Relaxed structures: amorphous SiO2/HfO2 with an oxide layer of 75% Li and 25% Be

Each slab has the added oxide between SiO2 below and HfO2 above. Learned potentials melted, quenched and relaxed it. DFT then relaxed only its middle, for up to 12 steps.

A slab (Be2Hf24Li6O101Si24), relaxed in r2SCAN:
157
Lattice="10.5 0 0 0 10.5 0 0 0 28" pbc="T T F"
O 4.816 9.271 5.463
O 5.303 1.534 5.59
O 2.946 6.941 5.686
O 7.318 10.379 5.675
O 1.127 8.597 5.777
O 5.71 4.229 5.891
Si 5.718 0.02 6.037
O 1.994 0.681 6.107
O 5.503 6.865 6.171
Si 4.252 7.87 6.179
O 0.053 6.23 6.254
O 3.381 3.003 6.438
O 7.854 5.862 6.389
Si 1.434 7.113 6.372
O 9.991 10.393 6.38
O 0.699 2.908 6.547
Si 5.011 2.874 6.472
Si 1.025 9.971 6.606
Si 8.499 0.38 6.687
O 8.59 2.023 6.664
Si 6.28 5.552 6.678
Si 2.096 2.129 6.863
Si 9.253 5.872 7.222
Si 9.8 2.844 7.394
O 3.852 8.416 7.646
O 5.594 0.103 7.66
O 9.397 4.352 7.76
O 5.571 2.79 8.016
O 1.685 7.072 7.992
O 1.512 9.627 8.136
O 8.112 10.235 8.13
O 6.005 5.307 8.279
O 2.183 1.842 8.467
O 9.069 6.907 8.485
Si 2.499 8.381 8.528
O 10.091 1.973 8.73
Si 6.66 10.375 8.842
Si 5.738 3.947 9.155
Si 1.018 1.925 9.581
O 6.235 9.099 9.748
O 6.962 1.031 9.98
O 4.348 3.983 10.037
O 2.897 8.548 10.036
O 6.958 3.772 10.079
Si 9.123 6.553 10.113
O 1.734 3.165 10.468
O 9.083 4.992 10.629
O 7.67 7.094 10.567
O 0.746 0.776 10.663
O 10.475 7.155 10.806
Si 3.352 3.112 10.989
Si 6.469 8.071 10.985
O 3.957 1.605 11.127
Si 7.84 4.201 11.333
O 4.982 7.402 11.26
Si 3.576 8.225 11.449
Si 7.493 1.234 11.512
O 8.898 0.458 11.884
O 8.063 2.708 11.916
Si 10.46 0.982 12.089
Si 0.851 6.778 12.18
O 2.422 7.346 12.181
O 3.946 9.641 12.18
Be 1.321 3.777 12.26
Si 4.515 0.707 12.405
O 6.165 0.871 12.416
O 3.053 3.752 12.442
O 6.95 8.686 12.397
O 7.097 5.03 12.484
O 0.796 5.217 12.454
O 0.345 2.455 12.654
O 0.599 10.327 13.059
Li 4.715 4.645 13.257
O 0.123 7.689 13.336
O 3.84 1.136 13.776
Be 7.815 5.175 13.822
Li 2.499 10.334 13.81
Si 0.129 9.125 14.082
Hf 7.484 8.374 14.239
Li 3.082 2.868 14.322
Li 10.276 3.316 14.301
O 7.987 6.509 14.562
O 8.39 4.041 14.722
O 9.147 9.374 14.696
O 5.089 4.168 15.035
O 1.495 3.768 15.141
O 1.343 9.249 15.146
Li 6.669 2.851 15.206
O 5.991 9.066 15.24
Hf 8.448 5.102 16.394
O 6.464 1.136 16.501
O 10.263 6.186 16.547
O 3.268 0.849 16.655
Hf 1.268 4.712 16.739
O 6.669 6.283 16.691
Hf 5.096 10.104 16.679
O 10.48 0.67 16.764
Hf 5.125 4.92 16.793
O 3.163 5.74 16.792
Li 8.726 10.261 16.948
O 3.472 8.782 17.035
Hf 1.693 10.041 16.965
O 9.829 3.706 17.178
O 7.041 3.807 17.174
O 8.635 8.479 17.76
O 4.726 3.373 18.031
O 1.676 3.24 18.06
O 5.926 9.077 18.074
Hf 10.347 2.04 18.165
Hf 6.614 2.129 18.183
Hf 3.092 7.204 18.213
O 1.249 8.518 18.169
Hf 3.268 2.045 18.297
Hf 10.152 7.289 18.258
Hf 6.901 7.452 18.298
O 8.463 1.265 18.631
O 4.981 0.89 18.741
O 1.428 6.043 18.739
O 8.514 6.041 18.735
O 4.957 6.342 18.688
O 1.569 0.776 18.764
O 3.237 2.058 20.374
O 6.733 2.054 20.375
O 10.238 2.053 20.38
O 3.239 7.307 20.381
O 6.735 7.304 20.384
O 10.234 7.303 20.384
O 3.232 4.781 20.576
O 6.733 4.78 20.575
O 10.238 4.777 20.575
O 3.233 10.032 20.579
O 6.736 10.027 20.574
O 10.235 10.028 20.571
Hf 1.484 0.644 20.861
Hf 4.986 0.641 20.862
Hf 8.484 0.643 20.861
Hf 1.485 5.892 20.868
Hf 4.984 5.894 20.869
Hf 8.487 5.893 20.866
Hf 3.234 3.305 21.961
Hf 6.733 3.306 21.959
Hf 10.235 3.307 21.962
Hf 3.234 8.557 21.966
Hf 6.736 8.555 21.966
Hf 10.235 8.56 21.963
O 1.492 2.011 22.334
O 4.986 2.011 22.333
O 8.478 2.015 22.331
O 1.491 7.264 22.338
O 4.985 7.261 22.343
O 8.487 7.263 22.339
O 1.483 4.452 22.394
O 4.981 4.452 22.39
O 8.486 4.454 22.386
O 1.48 9.705 22.388
O 4.986 9.701 22.387
O 8.486 9.705 22.387

A slab (Be2Hf24Li6O101Si24), relaxed in r2SCAN:
157
Lattice="10.5 0 0 0 10.5 0 0 0 27" pbc="T T F"
O 3.835 1.949 5.002
O 5.42 7.312 5.001
O 4.566 9.791 5.084
O 4.214 4.76 5.249
O 7.179 9.641 5.162
O 2.009 0.063 5.436
O 2.869 7.014 5.54
O 0.617 8.298 5.493
O 9.753 10.49 5.494
Si 3.579 0.453 5.645
O 0.619 5.64 5.628
Si 5.799 8.831 5.567
Si 4.319 6.324 5.744
Si 3.627 3.347 5.848
O 7.817 1.751 5.851
Si 8.202 0.136 5.974
O 2.006 3.444 6.026
Si 0.658 9.84 5.99
O 9.778 3.491 6.136
Si 1.352 7.005 6.088
Si 0.667 4.243 6.458
Si 8.435 2.931 6.836
O 3.978 0.544 7.223
O 4.425 3.103 7.244
O 5.976 8.555 7.16
O 4.625 6.351 7.347
O 7.401 4.099 7.359
O 0.725 9.852 7.599
O 8.092 10.269 7.569
O 1.272 7.04 7.722
Si 4.677 1.736 8.082
O 0.771 4.534 8.057
O 8.822 2.155 8.203
Si 5.634 7.336 8.173
O 6.238 1.427 8.406
Si 7.788 0.97 8.617
O 6.863 6.361 8.623
Si 7.018 4.753 8.794
Si 0.889 5.968 8.874
Si 1.132 9.99 9.127
O 2.582 9.284 9.386
O 1.365 1.078 9.472
O 3.943 1.813 9.499
O 4.918 7.945 9.479
O 5.736 4.095 9.58
O 10 6.502 9.558
O 8.238 4.476 9.823
O 10.439 9.448 10.002
O 8.054 0.394 10.112
O 1.987 6.014 10.065
Si 3.814 8.793 10.297
Be 8.991 9.666 10.403
Si 4.294 1.173 10.933
Si 1.496 1.694 10.932
O 4.639 10.092 10.91
Si 9.687 7.18 11.007
O 1.075 3.294 11.074
Si 5.445 3.77 11.166
O 8.583 8.354 11.178
Si 8.214 4.587 11.425
O 5.543 2.096 11.48
O 3.216 7.895 11.496
Si 2.046 6.73 11.552
O 2.885 1.349 11.721
O 4.08 4.261 11.726
O 0.581 7.435 11.786
O 0.258 1.246 11.948
O 8.883 5.977 11.897
O 8.951 3.271 12.009
O 6.696 4.458 11.986
Li 7.296 1.047 12.12
Si 10.481 2.846 12.213
Li 7.716 7.51 12.719
O 2.312 5.812 12.801
Be 3.281 4.673 12.969
O 0.437 3.286 13.692
O 7.06 0.579 13.951
Li 6.217 9.419 14.304
O 3.587 4.132 14.374
O 6.976 7.681 14.37
O 9.74 1 14.565
Li 4.907 2.777 14.662
Li 5.524 6.416 14.695
Li 10.432 9.77 14.653
Si 10.448 2.369 14.926
Hf 7.852 0.68 15.697
O 9.39 3.156 15.863
O 9.056 9.334 15.855
O 1.222 2.27 15.963
O 3.904 6.322 16.001
O 3.864 2.265 16.145
O 6.707 2.599 16.109
Hf 2.796 4.496 16.145
O 9.012 5.998 16.142
O 1.261 9.546 16.129
O 3.798 9.549 16.146
O 6.486 5.812 16.183
O 1.406 6.096 16.208
Hf 7.78 7.733 16.219
O 6.567 9.623 16.177
Hf 7.844 4.34 16.633
Hf 2.612 7.842 16.609
Hf 2.674 0.708 16.652
O 9.333 0.904 17.454
O 4.112 4.318 17.642
Hf 10.432 6.064 17.647
Hf 10.303 9.569 17.601
Hf 5.292 2.44 17.681
Hf 5.178 6.077 17.705
Hf 5.267 9.57 17.71
Hf 10.46 2.61 17.775
O 9.322 7.811 17.85
O 1.355 4.178 17.983
O 4.026 7.815 18.035
O 6.576 7.754 18.015
O 4.026 0.727 18.102
O 6.534 0.808 18.143
O 9.261 4.291 18.095
O 1.31 0.83 18.163
O 6.556 4.24 18.203
O 1.318 7.814 18.151
O 0.175 2.527 19.807
O 5.421 2.542 19.806
O 0.179 6.03 19.808
O 5.424 6.032 19.806
O 0.172 9.536 19.802
O 5.422 9.53 19.799
O 2.699 2.537 20.005
O 7.949 2.536 20.001
O 2.702 6.034 20.002
O 7.954 6.03 19.995
O 2.699 9.535 19.994
O 7.946 9.532 20.005
Hf 1.584 0.784 20.288
Hf 6.837 0.784 20.287
Hf 1.586 4.285 20.293
Hf 6.833 4.285 20.291
Hf 1.587 7.785 20.285
Hf 6.835 7.779 20.287
Hf 4.17 2.536 21.392
Hf 9.42 2.531 21.389
Hf 4.172 6.035 21.391
Hf 9.419 6.03 21.389
Hf 4.17 9.534 21.382
Hf 9.422 9.531 21.387
O 0.213 0.779 21.761
O 3.023 0.783 21.813
O 5.463 0.786 21.754
O 8.274 0.785 21.815
O 0.213 4.28 21.763
O 3.023 4.288 21.822
O 5.464 4.287 21.766
O 8.272 4.285 21.817
O 0.214 7.787 21.755
O 3.023 7.788 21.812
O 5.464 7.785 21.758
O 8.273 7.777 21.815

A slab (Be2Hf24Li6O101Si24), relaxed in r2SCAN:
157
Lattice="10.5 0 0 0 10.5 0 0 0 27" pbc="T T F"
O 3.696 0.195 5.047
O 1.957 2.213 5.085
O 0.95 10.071 5.134
O 6.264 9.827 5.247
O 7.103 7.134 5.42
O 8.821 9.131 5.43
Si 2.177 0.62 5.507
O 6.562 4.452 5.515
O 9.173 5.46 5.511
O 1.336 4.87 5.601
O 0.394 7.495 5.762
Si 5.102 0.3 5.903
O 3.919 3.954 5.859
Si 7.304 8.705 5.875
Si 10.387 9.056 5.918
O 5.554 1.892 6.023
Si 2.313 3.588 5.951
Si 7.601 5.665 5.957
Si 0.138 5.901 6.112
Si 5.445 3.518 6.317
O 2.238 0.575 7.115
O 4.855 10.169 7.388
O 2.057 3.175 7.498
O 6.982 8.707 7.489
O 10.259 9.547 7.46
O 7.612 5.646 7.58
O 0.058 5.784 7.726
O 5.776 3.847 7.907
Si 1.889 1.726 8.183
O 4.657 7.613 8.293
Si 5.565 8.991 8.253
O 0.335 1.472 8.579
Si 6.919 4.729 8.711
Si 10.296 10.442 8.789
O 1.871 7.177 9.033
Si 0.553 6.131 9.187
O 8.065 3.805 9.318
O 8.763 10.345 9.318
O 2.93 1.591 9.42
Si 3.462 7.173 9.435
O 6.838 1.593 9.692
O 6.093 9.505 9.7
O 1.194 4.814 9.893
O 0.811 9.855 9.912
Si 7.29 0.119 9.966
O 3.724 5.636 9.983
O 6.835 5.803 10.021
O 9.716 6.62 9.962
Be 7.993 2.552 10.112
Si 8.312 6.303 10.805
O 3.691 7.987 10.821
Si 2.478 4.915 10.859
Si 2.955 1.922 11.008
O 3.129 3.505 11.245
Li 5.314 5.694 11.171
O 8.903 2.113 11.305
Si 0.988 10.451 11.414
O 1.456 1.5 11.521
O 7.891 7.668 11.477
O 7.489 10.402 11.606
Li 6.46 8.737 11.722
O 4.119 1.315 11.904
O 8.789 5.256 11.981
O 2.151 9.634 12.11
O 10.04 10.264 12.11
Si 8.763 0.801 12.16
O 2.068 5.692 12.197
Si 3.403 8.652 12.301
Li 9.41 8.238 12.351
O 4.828 9.325 12.625
Be 4.979 0.329 12.689
O 4.777 5.497 12.959
Li 4.785 2.601 13.284
Si 8.78 5.582 13.596
O 2.917 7.832 13.619
O 5.822 1.02 13.764
O 8.509 0.982 13.752
O 7.205 5.792 13.933
O 9.45 7.035 13.928
Hf 3.008 5.76 13.973
Li 0.607 3.464 14.165
Si 5.761 5.28 14.254
O 9.336 4.298 14.447
Si 7.145 0.582 14.53
O 5.646 3.702 14.552
O 2.463 3.962 14.628
O 0.422 9.382 14.663
O 7.171 9.499 14.939
O 5.015 6.242 15.375
Hf 9.338 8.521 15.482
Hf 1.985 8.585 15.621
O 2.531 6.537 15.807
O 7.319 1.53 15.889
O 0.449 2.58 15.926
O 4.043 9.021 15.984
O 3.954 1.615 16.069
O 7.676 7.253 16.189
Hf 5.876 8.295 16.206
Hf 9.101 3.176 16.304
Hf 5.608 2.874 16.442
O 0.323 7.62 16.408
Hf 2.325 3.028 16.527
O 7.164 4.147 16.811
O 9.001 9.831 17.028
O 4.242 4.104 17.083
O 2.022 9.915 17.135
O 9.532 4.824 17.254
Hf 3.729 5.978 17.452
Hf 3.773 0.251 17.559
O 1.91 4.666 17.577
O 5.915 9.754 17.556
Hf 7.689 5.918 17.658
Hf 0.532 6.144 17.737
Hf 7.594 0.471 17.762
Li 0.446 0.221 17.874
O 5.652 6.904 17.903
O 8.971 1.999 18.011
O 2.423 1.789 18.135
O 5.811 1.794 18.133
O 2.287 7.185 18.221
O 9.222 7.06 18.273
O 0.476 0.627 19.788
O 3.973 0.627 19.787
O 7.478 0.628 19.787
O 0.478 5.877 19.786
O 3.981 5.878 19.787
O 7.482 5.878 19.784
O 0.481 3.155 19.985
O 3.982 3.155 19.987
O 7.484 3.156 19.984
O 0.481 8.405 19.981
O 3.981 8.406 19.981
O 7.479 8.405 19.979
Hf 2.23 2.043 20.273
Hf 5.733 2.045 20.271
Hf 9.231 2.043 20.273
Hf 2.231 7.294 20.268
Hf 5.73 7.294 20.267
Hf 9.23 7.293 20.266
Hf 0.481 4.629 21.373
Hf 3.982 4.629 21.373
Hf 7.484 4.633 21.371
Hf 0.479 9.88 21.371
Hf 3.979 9.881 21.372
Hf 7.479 9.878 21.37
O 2.228 0.675 21.745
O 5.727 0.676 21.743
O 9.229 0.676 21.748
O 2.231 5.925 21.742
O 5.733 5.926 21.74
O 9.23 5.928 21.744
O 2.23 3.483 21.801
O 5.734 3.485 21.798
O 9.232 3.486 21.798
O 2.229 8.734 21.794
O 5.73 8.734 21.794
O 9.228 8.735 21.79

A slab (Be2Hf24Li6O101Si24), relaxed in r2SCAN:
157
Lattice="10.5 0 0 0 10.5 0 0 0 27" pbc="T T F"
O 6.327 1.685 5.146
O 8.274 3.358 5.065
O 5.627 4.313 5.38
O 10.084 5.055 5.474
O 4.597 10.316 5.506
O 1.891 0.118 5.605
Si 6.782 3.162 5.637
O 0.167 2.249 5.779
Si 9.652 3.538 5.921
O 1.067 7.062 5.927
O 9.02 7.674 5.946
O 9.786 10.264 5.906
O 7.184 9.766 6.008
Si 5.993 0.391 6.074
O 3.271 8.268 6.146
O 3.303 5.57 6.221
Si 3.222 9.884 6.226
Si 0.534 0.724 6.308
Si 10.114 6.482 6.284
Si 8.67 9.215 6.437
Si 4.653 4.762 6.646
Si 2.508 6.942 6.638
O 6.888 3.154 7.265
O 4.352 3.371 7.482
O 9.363 3.619 7.504
O 5.704 0.952 7.598
O 5.41 5.811 7.612
O 3.261 10.345 7.778
O 0.81 0.624 7.938
O 9.987 6.098 7.876
Si 5.638 2.513 8.071
O 8.748 9.251 8.058
O 2.224 7.022 8.231
Si 9.175 4.836 8.543
O 6.569 7.898 8.556
Si 2.168 0.381 8.828
O 7.698 5.417 8.807
Si 6.348 6.304 8.812
Si 7.844 8.678 9.272
Li 5.144 9.36 9.345
Si 2.401 8.034 9.55
O 5.847 2.537 9.635
O 1.658 9.54 9.59
O 2.702 1.513 9.792
O 5.454 5.778 10.027
O 3.888 8.253 9.974
O 7.188 10.005 9.967
O 9.632 4.308 10.098
Li 10.312 8.819 10.288
O 8.587 7.835 10.379
Be 2.718 2.829 10.635
O 1.189 7.489 10.553
O 4.006 3.671 10.982
Si 4.382 5.238 11.11
O 9.72 10.452 11.105
Si 8.154 0.129 11.19
O 7.632 1.672 11.207
Si 6.079 2.303 11.2
O 1.332 3.161 11.218
O 2.918 5.896 11.245
Li 1.194 0.261 11.532
Li 8.169 3.528 11.487
Si 0.107 4.105 11.466
Si 1.62 6.618 11.839
O 5.164 1.395 12.146
O 0.428 5.563 12.07
Li 7.967 7.836 12.142
O 6.438 3.537 12.203
O 5.168 5.892 12.357
O 7.529 9.798 12.482
O 9.615 3.489 12.715
O 2.81 10.296 12.675
Be 4.139 0.571 13.018
O 1.831 7.528 13.147
O 5.121 9.702 13.615
Si 5.357 5.867 13.915
Hf 3.222 8.811 13.852
Si 6.723 9.936 13.902
Hf 5.747 2.699 13.986
O 4.037 1.591 14.322
O 6.857 6.334 14.266
Si 9.389 3.704 14.362
O 6.948 0.967 14.506
O 4.943 4.432 14.533
O 4.224 6.929 14.496
O 7.799 3.432 14.743
O 10.194 5.048 14.743
O 7.445 8.91 14.858
O 9.891 2.485 15.449
O 2.962 9.818 15.537
Hf 7.362 7.189 16.012
O 1.839 2.736 16.124
Hf 0.013 6.477 16.123
O 9.411 8.201 16.081
Hf 3.418 1.365 16.211
O 5.605 2.452 16.184
Hf 7.78 1.862 16.32
O 2.064 7.474 16.266
O 5.511 8.242 16.302
Hf 4.067 6.818 16.531
Si 0.389 1.809 16.714
O 8.726 5.897 16.771
O 5.95 5.776 16.874
O 1.447 0.557 16.975
O 9.509 0.812 17.006
O 7.173 0.185 17.315
O 3.642 5.09 17.375
Hf 2.188 9.186 17.465
Hf 5.508 3.946 17.576
O 0.698 5.42 17.614
Hf 9.068 9.398 17.629
O 3.999 0.089 17.67
Hf 2.025 4.01 17.734
Hf 5.653 9.516 17.757
O 7.372 3.028 17.956
Li 9.259 4.665 18.048
O 0.338 2.728 18.1
O 3.795 2.729 18.086
O 7.432 8.2 18.088
O 0.364 8.514 18.144
O 3.831 8.047 18.168
O 2.11 4.034 19.782
O 5.612 4.038 19.783
O 9.103 4.039 19.784
O 2.11 9.283 19.777
O 5.611 9.287 19.778
O 9.101 9.287 19.778
O 2.113 1.508 19.973
O 5.615 1.51 19.978
O 9.113 1.511 19.976
O 2.112 6.757 19.974
O 5.613 6.76 19.979
O 9.111 6.76 19.976
Hf 0.363 2.623 20.264
Hf 3.863 2.623 20.264
Hf 7.363 2.628 20.267
Hf 0.363 7.872 20.26
Hf 3.864 7.872 20.261
Hf 7.362 7.877 20.264
Hf 2.113 0.036 21.36
Hf 5.614 0.037 21.364
Hf 9.112 0.038 21.362
Hf 2.113 5.287 21.364
Hf 5.614 5.288 21.368
Hf 9.111 5.289 21.367
O 0.361 3.993 21.735
O 3.863 3.992 21.737
O 7.36 3.994 21.745
O 0.36 9.242 21.73
O 3.862 9.242 21.732
O 7.361 9.244 21.74
O 0.364 1.183 21.789
O 3.862 1.183 21.79
O 7.364 1.185 21.79
O 0.363 6.435 21.79
O 3.862 6.435 21.791
O 7.364 6.436 21.793

A slab (Be2Hf24Li6O101Si24), relaxed in r2SCAN:
157
Lattice="10.5 0 0 0 10.5 0 0 0 28" pbc="T T F"
O 10.432 10.447 5.311
O 2.629 0.649 5.412
O 0.204 5.222 5.409
O 7.85 9.579 5.434
O 2.8 4.302 5.529
O 0.784 2.546 5.589
O 5.471 4.987 5.641
O 8.093 5.905 5.6
O 6.049 7.687 5.793
O 9.876 7.841 5.762
O 5.212 10.276 5.808
Si 1.084 0.961 5.893
Si 1.238 4.073 5.99
Si 9.383 9.387 6.004
O 4.524 2.376 6.124
Si 6.55 6.152 6.107
Si 9.622 6.257 6.109
Si 4.257 4.004 6.224
Si 6.425 9.243 6.192
Si 4.026 0.804 6.28
O 1.032 0.646 7.48
O 1.184 4.244 7.602
O 9.28 9.691 7.609
O 6.723 6.075 7.701
O 9.85 6.064 7.728
O 3.598 0.367 7.814
O 4.113 4.438 7.781
O 6.734 9.429 7.794
Si 2.177 0.593 8.602
O 7.815 1.216 8.648
Si 0.467 5.274 8.622
Si 8.024 10.09 8.558
O 5.628 2.714 8.928
Si 4.721 4.022 9.194
O 1.575 6.227 9.258
Si 6.601 6.333 9.272
O 2.288 1.931 9.495
O 1.739 9.938 9.623
Si 6.997 2.175 9.67
O 5.918 7.723 9.734
O 10.227 4.496 9.844
O 5.649 5.154 9.849
O 8.046 6.037 9.92
O 8.111 9.379 10.001
O 7.935 3.404 10.163
O 3.629 3.854 10.379
Si 8.752 4.733 10.524
O 3.669 6.867 10.627
Si 2.079 6.668 10.74
Si 2.913 2.477 10.879
O 6.578 1.356 10.981
Si 4.996 7.678 11.085
O 1.267 7.991 11.134
Si 1.163 9.594 11.106
O 10.106 9.954 11.41
Si 8.702 9.136 11.501
O 4.036 1.553 11.599
Li 0.626 4.14 11.672
O 4.436 9.057 11.745
Li 4.939 4.947 11.849
O 1.804 5.543 11.854
O 9.015 7.577 11.865
O 1.79 2.7 12.019
O 9.167 4.99 12.094
O 5.874 6.779 12.114
Si 5.579 1.864 12.171
O 1.966 10.335 12.268
O 5.693 3.393 12.555
O 7.726 9.567 12.698
Si 9.239 6.429 12.982
Si 3.782 9.047 13.274
O 5.811 0.852 13.419
O 2.643 7.941 13.48
Hf 2.189 1.407 13.607
O 4.226 5.536 13.767
O 0.122 6.598 13.771
Hf 2.236 5.924 13.868
O 8.046 6.328 14.125
Hf 5.865 6.665 14.146
O 5.144 8.544 14.109
Li 4.738 3.73 14.206
O 3.515 10.376 14.174
Li 0.885 8.389 14.253
Hf 6.932 9.912 14.484
Be 4.661 0.99 14.599
O 3.714 2.233 14.562
O 0.547 1.203 14.651
O 1.541 4.312 14.884
Li 10.153 3.998 15.075
O 8.681 0.002 15.2
Si 9.72 1.202 15.596
O 9.057 2.64 15.674
O 6.869 8.111 15.745
O 5.725 0.563 15.782
O 6.141 5.524 15.788
O 2.434 6.598 15.775
O 1.045 8.747 16.059
Hf 8.169 6.285 16.376
O 10.039 5.208 16.627
Hf 1.784 4.961 16.798
Li 7.589 2.748 16.86
O 10.188 0.719 17.133
O 3.563 4.321 17.247
O 9.085 7.778 17.241
Hf 2.694 8.124 17.217
O 7.694 4.579 17.445
O 4.42 6.974 17.437
O 4.193 9.616 17.429
O 5.73 2.822 17.49
Hf 10.374 9.217 17.486
Hf 5.423 4.877 17.606
Hf 5.862 8.298 17.578
Hf 5.241 0.941 17.667
O 0.924 3.151 18.214
O 1.66 6.629 18.155
O 6.744 10.212 18.155
Hf 9.43 4.18 18.312
O 6.945 6.709 18.261
O 1.647 9.701 18.281
Be 10.36 1.769 18.363
O 8.922 2.379 18.601
O 5.464 5.026 19.734
O 5.498 8.389 19.671
O 0.283 1.142 19.836
O 0.141 5.006 19.782
O 0.168 8.307 19.818
O 2.768 8.326 19.9
O 2.785 1.208 20.046
O 5.58 1.36 19.957
O 2.845 4.864 19.959
Hf 1.945 3.071 20.187
O 8.04 4.564 20.249
Hf 1.738 6.526 20.206
Hf 6.771 10.02 20.193
Hf 1.656 10.022 20.27
Hf 6.981 6.391 20.377
O 8.016 8.416 20.42
O 8.091 0.932 20.845
Hf 6.892 2.869 21.335
Hf 4.255 8.299 21.314
Hf 9.619 4.75 21.433
Hf 4.374 5 21.468
Hf 9.677 8.091 21.471
Hf 4.307 1.112 21.567
Hf 9.852 1.412 21.566
O 3.531 3.076 21.638
O 0.615 3.075 21.713
O 0.425 6.502 21.775
O 3.111 6.616 21.804
O 5.603 6.828 21.751
O 5.55 9.835 21.763
O 8.485 6.442 21.894
O 0.023 9.987 21.919
O 3 9.959 21.876
O 8.702 3.022 22.275
O 6.063 4.355 22.255
O 5.832 1.803 22.575

A slab (Be2Hf24Li6O101Si24), relaxed in r2SCAN:
157
Lattice="10.5 0 0 0 10.5 0 0 0 28" pbc="T T F"
O 8.019 7.15 5.487
O 6.321 9.27 5.592
O 5.318 6.712 5.739
O 8.17 0.663 5.942
O 4.869 4.063 5.88
O 5.598 1.404 6.114
O 0.346 6.641 6.134
Si 6.573 7.713 6.065
O 3.066 2.214 6.292
Si 6.651 0.181 6.379
O 2.818 5.676 6.386
O 0.367 1.914 6.53
Si 4.449 5.534 6.479
Si 9.285 6.987 6.525
Si 4.62 2.615 6.612
O 8.524 3.012 6.711
Si 9.27 1.555 6.807
O 1.88 10.378 6.857
Si 1.857 1.486 7.089
Si 1.638 6.504 7.136
O 9.398 8.479 7.178
O 8.886 5.684 7.408
O 2.342 7.92 7.456
O 6.735 7.722 7.685
Si 8.494 4.187 7.824
O 6.513 10.289 7.977
O 9.37 0.597 8.131
O 4.791 5.529 8.075
Si 1.972 9.331 8.091
O 4.869 2.918 8.213
Si 9.541 9.507 8.434
O 7.057 4.287 8.524
O 1.124 5.967 8.602
O 2.27 1.735 8.677
Si 6.81 8.898 8.795
O 9.59 3.572 8.852
Si 5.484 4.293 8.869
O 0.569 9.319 8.927
O 3.149 9.835 9.083
O 8.33 9.037 9.437
Si 2.961 0.805 9.828
O 1.473 3.678 10.011
O 5.786 8.561 9.952
Si 1.439 5.323 10.065
Si 10.34 3.639 10.275
O 5.109 4.507 10.449
O 4.347 1.294 10.486
O 2.794 5.928 10.71
O 10.422 5.24 10.785
O 2.061 0.697 11.166
O 9.659 2.576 11.235
Li 8.824 8.829 11.329
Si 4.215 5.537 11.429
Si 5.321 8.49 11.506
O 9.992 10.347 11.591
Li 4.891 2.731 11.665
Be 4.38 0.422 11.785
O 5.035 6.895 11.775
O 4.081 9.412 11.866
Si 9.477 1.241 12.171
O 9.341 7.377 12.31
O 6.624 9.219 12.279
O 7.897 1.133 12.525
O 3.965 4.576 12.717
O 5.343 1.085 12.801
Li 9.969 5.496 12.763
Hf 1.371 0.04 12.862
Si 6.662 0.211 13.003
O 1.307 4.647 13.26
O 1.094 8.596 13.266
O 0.018 1.469 13.417
Si 10.087 8.001 13.53
Li 0.176 3.305 13.808
O 9.043 4.157 13.885
Si 2.728 4.62 13.934
O 2.708 0.55 14.23
O 9.308 9.326 14.183
Li 1.978 7.464 14.436
O 6.895 10.373 14.604
O 10.277 6.895 14.711
O 3.126 5.999 14.751
O 3.063 3.295 14.85
Li 5.081 4.155 15.049
O 6.732 5.176 14.986
Si 8.108 4.33 15.112
Si 8.131 9.493 15.229
Hf 3.283 1.46 15.877
O 7.828 8.096 15.993
O 7.913 2.956 16.073
O 5.163 2.56 16.218
O 8.734 5.254 16.429
O 4.931 7.675 16.437
O 1.626 7.834 16.407
O 4.863 0.116 16.536
O 8.435 10.486 16.503
O 1.45 5.179 16.625
Hf 10.446 6.507 16.625
O 4.871 5.166 16.71
Hf 6.527 6.455 16.69
O 1.476 0.529 16.755
Hf 6.618 1.266 16.769
Hf 3.228 6.451 16.82
Be 0.22 1.087 17.512
O 10.314 2.587 17.739
O 3.047 2.679 17.698
O 10.041 7.964 17.925
Hf 4.878 3.678 18.005
Hf 8.482 3.816 18.003
Hf 4.881 9.111 17.988
Hf 1.57 9.271 17.954
Hf 1.434 3.841 18.095
Hf 8.356 9.061 18.081
O 6.719 2.576 18.302
O 6.835 5.142 18.343
O 3.216 7.906 18.285
O 6.736 7.864 18.268
O 6.687 10.437 18.424
O 3.177 5.119 18.53
O 10.164 5.11 18.505
O 3.231 10.351 18.55
O 10.233 10.463 18.496
O 1.456 3.994 20.138
O 4.952 3.995 20.14
O 8.461 3.997 20.14
O 1.452 9.245 20.133
O 4.962 9.246 20.134
O 8.456 9.247 20.133
O 1.46 1.273 20.321
O 4.955 1.274 20.326
O 8.457 1.273 20.326
O 1.457 6.519 20.331
O 4.957 6.521 20.328
O 8.455 6.522 20.329
Hf 3.206 0.155 20.612
Hf 6.706 0.156 20.614
Hf 10.208 0.154 20.613
Hf 3.206 5.402 20.623
Hf 6.705 5.405 20.62
Hf 10.206 5.403 20.623
Hf 1.459 2.738 21.719
Hf 4.955 2.738 21.721
Hf 8.459 2.738 21.719
Hf 1.456 7.989 21.718
Hf 4.957 7.99 21.717
Hf 8.456 7.993 21.718
O 3.206 1.585 22.146
O 6.706 1.591 22.142
O 10.21 1.589 22.14
O 3.202 4.029 22.097
O 6.707 4.032 22.091
O 10.211 4.031 22.097
O 3.209 6.839 22.149
O 6.705 6.842 22.146
O 10.204 6.841 22.146
O 3.204 9.279 22.08
O 6.708 9.285 22.089
O 10.206 9.283 22.088
